Relaxed structures from a DFT study of these cases:
- the reaction Hacac → acac* + H* (by O-H scission; Hacac = acetylacetone (enol)) on bare Co(0001)
- the reaction Hacac → C5H7O2* + H* (by C-H scission; Hacac = acetylacetone (enol)) on bare Co(0001)
- acetylacetone (enol) adsorbed on bare Co(0001)

They can include metastable forms and reference structures, such as a clean host or a free molecule. Learned potentials proposed many of the starting structures, and made any amorphous part.

A slab (C5Co64H8O2, net moment 114.3 μB), relaxed in r2SCAN+rVV10 with the first 32 atoms held:
79
Lattice="9.8533 0 0 -4.9267 8.5332 0 0 0 27.5" pbc="T T F"
Co 0 1.422 6
Co 2.463 1.422 6
Co 4.927 1.422 6
Co 7.39 1.422 6
Co -1.232 3.556 6
Co 1.232 3.556 6
Co 3.695 3.556 6
Co 6.158 3.556 6
Co -2.463 5.689 6
Co 0 5.689 6
Co 2.463 5.689 6
Co 4.927 5.689 6
Co -3.695 7.822 6
Co -1.232 7.822 6
Co 1.232 7.822 6
Co 3.695 7.822 6
Co 1.232 0.711 8.001
Co 3.695 0.711 8.001
Co 6.158 0.711 8.001
Co 8.622 0.711 8.001
Co 0 2.844 8.001
Co 2.463 2.844 8.001
Co 4.927 2.844 8.001
Co 7.39 2.844 8.001
Co -1.232 4.978 8.001
Co 1.232 4.978 8.001
Co 3.695 4.978 8.001
Co 6.158 4.978 8.001
Co -2.463 7.111 8.001
Co 0 7.111 8.001
Co 2.463 7.111 8.001
Co 4.927 7.111 8.001
Co 3.682 3.554 10.048
Co 6.15 3.558 10.048
Co -2.468 5.693 10.043
Co 4.924 5.691 10.042
Co 0.006 1.428 10.081
Co 2.434 1.42 10.108
Co 4.915 1.419 10.056
Co 7.385 1.419 10.056
Co -1.223 3.549 10.068
Co 1.218 3.562 10.096
Co 0.008 5.686 10.073
Co 2.449 5.683 10.072
Co -3.7 7.844 10.081
Co -1.232 7.826 10.053
Co 1.226 7.826 10.053
Co 3.689 7.828 10.058
Co 3.692 0.71 11.991
Co 6.155 0.712 11.977
Co 8.605 0.7 12.004
Co 4.926 2.843 11.969
Co 7.364 2.849 11.962
Co 2.509 2.863 12.007
Co -1.257 4.989 11.963
Co 3.727 4.999 11.961
Co 6.162 4.974 11.972
Co -2.46 7.112 11.964
Co -0.002 7.11 11.97
Co 2.456 7.117 11.975
Co 4.914 7.095 11.965
Co -0.053 2.829 12.074
Co 1.239 5.022 12.081
Co 1.231 0.667 12.156
O 1.415 3.569 13.609
C 0.261 1.499 13.943
C 0.278 2.951 14.022
C 1.436 0.661 14.183
H 9.174 1.047 14.273
H 2.653 2.154 14.39
H 5.23 7.389 14.537
O 2.597 1.227 14.675
H -0.682 4.745 14.677
H -2.866 7.203 14.697
C -3.707 7.876 14.877
H -1.581 3.252 15.039
C -0.588 3.699 14.982
H -0.132 3.67 15.979
H -3.775 8.052 15.958

A slab (C5Co64H8O2, net moment 114.6 μB), relaxed in r2SCAN+rVV10 with the first 32 atoms held:
79
Lattice="9.8533 0 0 -4.9267 8.5332 0 0 0 27.5" pbc="T T F"
Co 0 1.422 6
Co 2.463 1.422 6
Co 4.927 1.422 6
Co 7.39 1.422 6
Co -1.232 3.556 6
Co 1.232 3.556 6
Co 3.695 3.556 6
Co 6.158 3.556 6
Co -2.463 5.689 6
Co 0 5.689 6
Co 2.463 5.689 6
Co 4.927 5.689 6
Co -3.695 7.822 6
Co -1.232 7.822 6
Co 1.232 7.822 6
Co 3.695 7.822 6
Co 1.232 0.711 8.001
Co 3.695 0.711 8.001
Co 6.158 0.711 8.001
Co 8.622 0.711 8.001
Co 0 2.844 8.001
Co 2.463 2.844 8.001
Co 4.927 2.844 8.001
Co 7.39 2.844 8.001
Co -1.232 4.978 8.001
Co 1.232 4.978 8.001
Co 3.695 4.978 8.001
Co 6.158 4.978 8.001
Co -2.463 7.111 8.001
Co 0 7.111 8.001
Co 2.463 7.111 8.001
Co 4.927 7.111 8.001
Co -0.01 1.424 10.043
Co 7.383 1.422 10.043
Co -1.235 3.562 10.042
Co 1.228 3.556 10.049
Co -0.003 5.699 10.039
Co -3.706 7.819 10.044
Co -1.232 7.825 10.042
Co 1.228 7.819 10.05
Co 3.689 7.82 10.049
Co 2.46 1.433 10.052
Co 4.922 1.444 10.062
Co 3.696 3.57 10.13
Co 6.14 3.57 10.103
Co -2.486 5.682 10.068
Co 2.488 5.676 10.083
Co 4.917 5.665 10.149
Co 1.205 4.993 11.949
Co -2.453 7.138 11.948
Co 1.224 0.717 11.951
Co 3.683 0.698 11.957
Co 6.16 0.704 11.963
Co 8.617 0.715 11.966
Co -0.014 2.84 11.957
Co 2.418 2.848 12.002
Co 7.408 2.828 11.951
Co -1.214 4.981 11.959
Co -0.001 7.116 11.98
Co 2.448 7.124 11.97
Co 4.913 7.147 11.98
Co 4.93 2.809 12.064
Co 6.225 5.001 12.109
Co 3.633 4.993 12.238
C 3.636 3.896 14.092
O 4.721 3.003 14.159
O 6.275 4.971 14.203
H 2.115 2.358 14.304
H 5.536 3.589 14.277
C 3.927 5.287 14.298
C 5.267 5.762 14.398
H 1.581 3.998 14.727
H 3.135 5.925 14.673
H -3.357 7.496 14.676
C 2.424 3.308 14.76
H 4.745 7.824 14.807
C 5.537 7.102 15.011
H 2.684 3.094 15.803
H 5.593 6.947 16.096

A slab (C5Co64H8O2, net moment 114.6 μB), relaxed in r2SCAN+rVV10 with the first 32 atoms held:
79
Lattice="9.8533 0 0 -4.9267 8.5332 0 0 0 27.5" pbc="T T F"
Co 0 1.422 6
Co 2.463 1.422 6
Co 4.927 1.422 6
Co 7.39 1.422 6
Co -1.232 3.556 6
Co 1.232 3.556 6
Co 3.695 3.556 6
Co 6.158 3.556 6
Co -2.463 5.689 6
Co 0 5.689 6
Co 2.463 5.689 6
Co 4.927 5.689 6
Co -3.695 7.822 6
Co -1.232 7.822 6
Co 1.232 7.822 6
Co 3.695 7.822 6
Co 1.232 0.711 8.001
Co 3.695 0.711 8.001
Co 6.158 0.711 8.001
Co 8.622 0.711 8.001
Co 0 2.844 8.001
Co 2.463 2.844 8.001
Co 4.927 2.844 8.001
Co 7.39 2.844 8.001
Co -1.232 4.978 8.001
Co 1.232 4.978 8.001
Co 3.695 4.978 8.001
Co 6.158 4.978 8.001
Co -2.463 7.111 8.001
Co 0 7.111 8.001
Co 2.463 7.111 8.001
Co 4.927 7.111 8.001
Co -2.472 5.688 10.049
Co -1.229 7.824 10.049
Co 0.015 1.415 10.093
Co 2.441 1.414 10.09
Co 4.921 1.426 10.057
Co 7.386 1.426 10.053
Co -1.238 3.554 10.053
Co 1.227 3.562 10.053
Co 3.693 3.556 10.052
Co 6.153 3.557 10.07
Co -0.005 5.691 10.061
Co 2.46 5.691 10.062
Co 4.925 5.691 10.055
Co 1.227 7.824 10.063
Co 3.685 7.822 10.052
Co -3.7 7.85 10.094
Co 3.702 0.711 11.975
Co 6.154 0.713 11.987
Co 8.599 0.71 11.967
Co 4.92 2.845 11.992
Co 7.386 2.845 11.988
Co -0.01 2.859 11.973
Co 2.469 2.857 11.968
Co -1.235 4.98 11.982
Co 1.231 4.982 11.981
Co 3.69 4.977 11.986
Co 6.155 4.979 11.994
Co -2.451 7.092 11.953
Co -0.001 7.111 11.987
Co 2.457 7.112 11.988
Co 4.913 7.095 11.968
Co 1.223 0.713 12.185
O 1.207 0.412 14.186
H -0.431 2.529 14.538
H 1.242 3.042 14.638
H -3.37 7.419 14.765
C 0.893 1.039 15.245
C 0.474 2.461 15.161
O -3.304 6.837 15.571
H 0.272 2.9 16.136
C 0.936 0.368 16.495
C -3.637 7.577 16.607
H 0.671 0.911 17.39
H 5.58 5.988 17.848
C -3.597 6.843 17.896
H -2.592 6.446 18.058
H -3.875 7.483 18.73

A slab (C5Co64H8O2, net moment 114.4 μB), relaxed in r2SCAN+rVV10 with the first 32 atoms held:
79
Lattice="9.8533 0 0 -4.9267 8.5332 0 0 0 27.5" pbc="T T F"
Co 0 1.422 6
Co 2.463 1.422 6
Co 4.927 1.422 6
Co 7.39 1.422 6
Co -1.232 3.556 6
Co 1.232 3.556 6
Co 3.695 3.556 6
Co 6.158 3.556 6
Co -2.463 5.689 6
Co 0 5.689 6
Co 2.463 5.689 6
Co 4.927 5.689 6
Co -3.695 7.822 6
Co -1.232 7.822 6
Co 1.232 7.822 6
Co 3.695 7.822 6
Co 1.232 0.711 8.001
Co 3.695 0.711 8.001
Co 6.158 0.711 8.001
Co 8.622 0.711 8.001
Co 0 2.844 8.001
Co 2.463 2.844 8.001
Co 4.927 2.844 8.001
Co 7.39 2.844 8.001
Co -1.232 4.978 8.001
Co 1.232 4.978 8.001
Co 3.695 4.978 8.001
Co 6.158 4.978 8.001
Co -2.463 7.111 8.001
Co 0 7.111 8.001
Co 2.463 7.111 8.001
Co 4.927 7.111 8.001
Co -0.005 1.43 10.042
Co 7.386 1.428 10.036
Co -1.229 3.572 10.04
Co -0.009 5.699 10.045
Co -3.702 7.831 10.044
Co 1.222 7.817 10.039
Co 3.692 7.826 10.044
Co 2.471 1.442 10.113
Co 4.912 1.41 10.071
Co 1.237 3.55 10.05
Co 3.686 3.566 10.096
Co 6.153 3.578 10.062
Co -2.486 5.693 10.076
Co 2.475 5.686 10.05
Co 4.919 5.678 10.117
Co -1.244 7.845 10.08
Co 4.965 2.783 11.943
Co 7.425 2.831 11.942
Co 1.209 4.993 11.948
Co 2.457 7.118 11.947
Co 1.23 0.718 11.972
Co 6.215 0.667 11.955
Co 8.637 0.712 11.963
Co -0.002 2.842 11.96
Co -1.249 4.986 11.976
Co -2.464 7.124 11.982
Co -0.022 7.113 11.978
Co 4.926 7.126 11.975
Co 2.425 2.898 12.136
Co 6.132 4.937 12.119
Co 3.651 5.001 12.13
Co 3.703 0.748 12.156
O 4.352 2.004 13.747
C 3.148 2.563 14.033
C 3.035 4.013 13.987
C 4.144 4.967 14.054
H 5.433 3.506 14.227
O 5.461 4.484 14.252
H 2.112 4.402 14.412
H 2.973 6.65 14.71
H 4.718 6.947 14.656
H 2.264 0.748 14.758
C 3.951 6.203 14.889
C 2.299 1.807 15.019
H 1.283 2.2 15.045
H 2.742 1.902 16.018
H 4.045 5.943 15.95

A slab (C5Co64H8O2, net moment 114.5 μB), relaxed in r2SCAN+rVV10 with the first 32 atoms held:
79
Lattice="9.8533 0 0 -4.9267 8.5332 0 0 0 27.5" pbc="T T F"
Co 0 1.422 6
Co 2.463 1.422 6
Co 4.927 1.422 6
Co 7.39 1.422 6
Co -1.232 3.556 6
Co 1.232 3.556 6
Co 3.695 3.556 6
Co 6.158 3.556 6
Co -2.463 5.689 6
Co 0 5.689 6
Co 2.463 5.689 6
Co 4.927 5.689 6
Co -3.695 7.822 6
Co -1.232 7.822 6
Co 1.232 7.822 6
Co 3.695 7.822 6
Co 1.232 0.711 8.001
Co 3.695 0.711 8.001
Co 6.158 0.711 8.001
Co 8.622 0.711 8.001
Co 0 2.844 8.001
Co 2.463 2.844 8.001
Co 4.927 2.844 8.001
Co 7.39 2.844 8.001
Co -1.232 4.978 8.001
Co 1.232 4.978 8.001
Co 3.695 4.978 8.001
Co 6.158 4.978 8.001
Co -2.463 7.111 8.001
Co 0 7.111 8.001
Co 2.463 7.111 8.001
Co 4.927 7.111 8.001
Co 0 1.419 10.047
Co 2.453 1.425 10.048
Co 1.225 3.565 10.033
Co -0.012 5.687 10.05
Co 2.458 5.695 10.047
Co -1.235 7.821 10.032
Co 1.228 7.835 10.048
Co 3.686 7.826 10.044
Co 4.918 1.44 10.069
Co 7.388 1.448 10.085
Co -1.262 3.544 10.088
Co 3.706 3.551 10.068
Co -2.48 5.679 10.071
Co 4.939 5.678 10.065
Co -3.7 7.822 10.053
Co 6.156 3.542 10.193
Co 3.67 0.685 11.947
Co 1.224 0.707 11.977
Co 6.168 0.717 11.961
Co 8.635 0.705 11.973
Co 0.021 2.829 11.956
Co 2.427 2.845 11.958
Co -1.215 4.975 11.972
Co 1.235 4.985 11.965
Co 3.676 4.997 11.952
Co -2.459 7.131 11.958
Co 0.004 7.115 11.955
Co 2.458 7.119 11.976
Co 4.914 7.126 11.966
Co 4.831 2.819 12.103
Co 6.156 5.025 12.083
Co 7.443 2.844 12.254
C 7.44 3.809 14.095
O 4.775 2.803 14.206
O 6.381 4.739 14.167
C 7.106 2.422 14.296
H 5.55 4.181 14.28
H -0.865 5.311 14.317
C 5.754 1.993 14.435
H 4.477 0.302 14.728
H 7.882 1.764 14.671
H -0.359 3.66 14.721
C -1.19 4.364 14.769
H 1.291 8.461 14.878
C 5.444 0.673 15.069
H -1.437 4.574 15.817
H 5.38 0.84 16.151

A slab (C5Co64H8O2, net moment 115 μB), relaxed in r2SCAN+rVV10 with the first 32 atoms held:
79
Lattice="9.8533 0 0 -4.9267 8.5332 0 0 0 27.5" pbc="T T F"
Co 0 1.422 6
Co 2.463 1.422 6
Co 4.927 1.422 6
Co 7.39 1.422 6
Co -1.232 3.556 6
Co 1.232 3.556 6
Co 3.695 3.556 6
Co 6.158 3.556 6
Co -2.463 5.689 6
Co 0 5.689 6
Co 2.463 5.689 6
Co 4.927 5.689 6
Co -3.695 7.822 6
Co -1.232 7.822 6
Co 1.232 7.822 6
Co 3.695 7.822 6
Co 1.232 0.711 8.001
Co 3.695 0.711 8.001
Co 6.158 0.711 8.001
Co 8.622 0.711 8.001
Co 0 2.844 8.001
Co 2.463 2.844 8.001
Co 4.927 2.844 8.001
Co 7.39 2.844 8.001
Co -1.232 4.978 8.001
Co 1.232 4.978 8.001
Co 3.695 4.978 8.001
Co 6.158 4.978 8.001
Co -2.463 7.111 8.001
Co 0 7.111 8.001
Co 2.463 7.111 8.001
Co 4.927 7.111 8.001
Co 4.918 1.435 10.036
Co 1.224 3.563 10.045
Co -1.223 7.832 10.036
Co 0.004 1.411 10.096
Co 2.442 1.422 10.078
Co 7.395 1.427 10.058
Co -1.231 3.556 10.054
Co 3.685 3.571 10.063
Co 6.152 3.557 10.07
Co -2.474 5.686 10.057
Co -0.009 5.69 10.055
Co 2.468 5.706 10.096
Co 4.921 5.674 10.06
Co -3.701 7.84 10.057
Co 1.246 7.825 10.07
Co 3.694 7.815 10.092
Co -2.41 7.122 11.93
Co 3.692 0.719 11.967
Co 8.569 0.743 12.02
Co 6.11 0.751 11.952
Co 0.004 2.842 11.969
Co 4.903 2.841 11.976
Co 2.451 2.859 11.972
Co 7.384 2.85 11.998
Co -1.223 4.976 12.007
Co 1.232 4.985 11.967
Co 3.701 4.989 12.047
Co 0 7.105 11.968
Co 4.995 7.064 11.977
Co 1.233 0.696 12.105
Co 6.182 4.974 12.063
Co 2.398 7.149 12.111
H -2.429 4.242 13.027
O 3.46 8.055 13.705
C 4.753 6.031 13.821
C 4.657 7.465 13.932
H 3.811 5.508 14.066
H 5.618 5.578 14.308
C -4.083 8.294 14.357
H -3.13 7.796 14.503
H 8.715 1.128 14.607
C 0.74 1.054 14.828
H 1.91 2.822 14.921
O -0.424 1.698 14.962
H 2.835 1.323 15.152
C 1.892 1.822 15.364
H 1.772 1.944 16.445

A slab (C5Co64H8O2, net moment 115 μB), relaxed in r2SCAN+rVV10 with the first 32 atoms held:
79
Lattice="9.8533 0 0 -4.9267 8.5332 0 0 0 27.5" pbc="T T F"
Co 0 1.422 6
Co 2.463 1.422 6
Co 4.927 1.422 6
Co 7.39 1.422 6
Co -1.232 3.556 6
Co 1.232 3.556 6
Co 3.695 3.556 6
Co 6.158 3.556 6
Co -2.463 5.689 6
Co 0 5.689 6
Co 2.463 5.689 6
Co 4.927 5.689 6
Co -3.695 7.822 6
Co -1.232 7.822 6
Co 1.232 7.822 6
Co 3.695 7.822 6
Co 1.232 0.711 8.001
Co 3.695 0.711 8.001
Co 6.158 0.711 8.001
Co 8.622 0.711 8.001
Co 0 2.844 8.001
Co 2.463 2.844 8.001
Co 4.927 2.844 8.001
Co 7.39 2.844 8.001
Co -1.232 4.978 8.001
Co 1.232 4.978 8.001
Co 3.695 4.978 8.001
Co 6.158 4.978 8.001
Co -2.463 7.111 8.001
Co 0 7.111 8.001
Co 2.463 7.111 8.001
Co 4.927 7.111 8.001
Co 6.151 3.556 10.045
Co -2.469 5.686 10.034
Co 4.922 5.685 10.036
Co 1.225 7.826 10.049
Co 3.686 7.82 10.044
Co 0.008 1.428 10.076
Co 2.449 1.431 10.14
Co 4.907 1.415 10.067
Co 7.38 1.42 10.053
Co -1.223 3.538 10.074
Co 1.232 3.542 10.138
Co 3.677 3.542 10.079
Co 0.006 5.678 10.052
Co 2.446 5.68 10.058
Co -3.7 7.843 10.065
Co -1.238 7.836 10.052
Co -1.26 4.982 11.95
Co -2.468 7.083 11.949
Co -0.003 7.11 11.942
Co 6.157 0.703 12.001
Co 8.598 0.686 11.973
Co 7.371 2.844 11.996
Co 4.959 2.866 11.986
Co 3.726 5 11.951
Co 6.154 4.989 11.971
Co 2.454 7.118 11.96
Co 4.91 7.097 11.956
Co 1.173 0.654 12.11
Co 3.725 0.662 12.054
Co -0.079 2.826 12.102
Co 1.221 5.036 12.054
Co 2.554 2.896 12.17
H 6.16 2.113 13.001
O 2.702 1.408 13.606
O 1.354 3.777 13.605
C 1.569 0.851 14.068
C 0.36 1.644 14.062
C 0.293 3.088 14.058
H -0.496 1.157 14.525
H -0.822 4.826 14.609
H -2.43 7.544 14.632
C -0.643 3.812 14.975
C -3.212 8.217 14.993
H -1.596 3.288 15.058
H -4.148 7.664 15.076
H 2.003 0.045 15.987
H -0.189 3.883 15.971
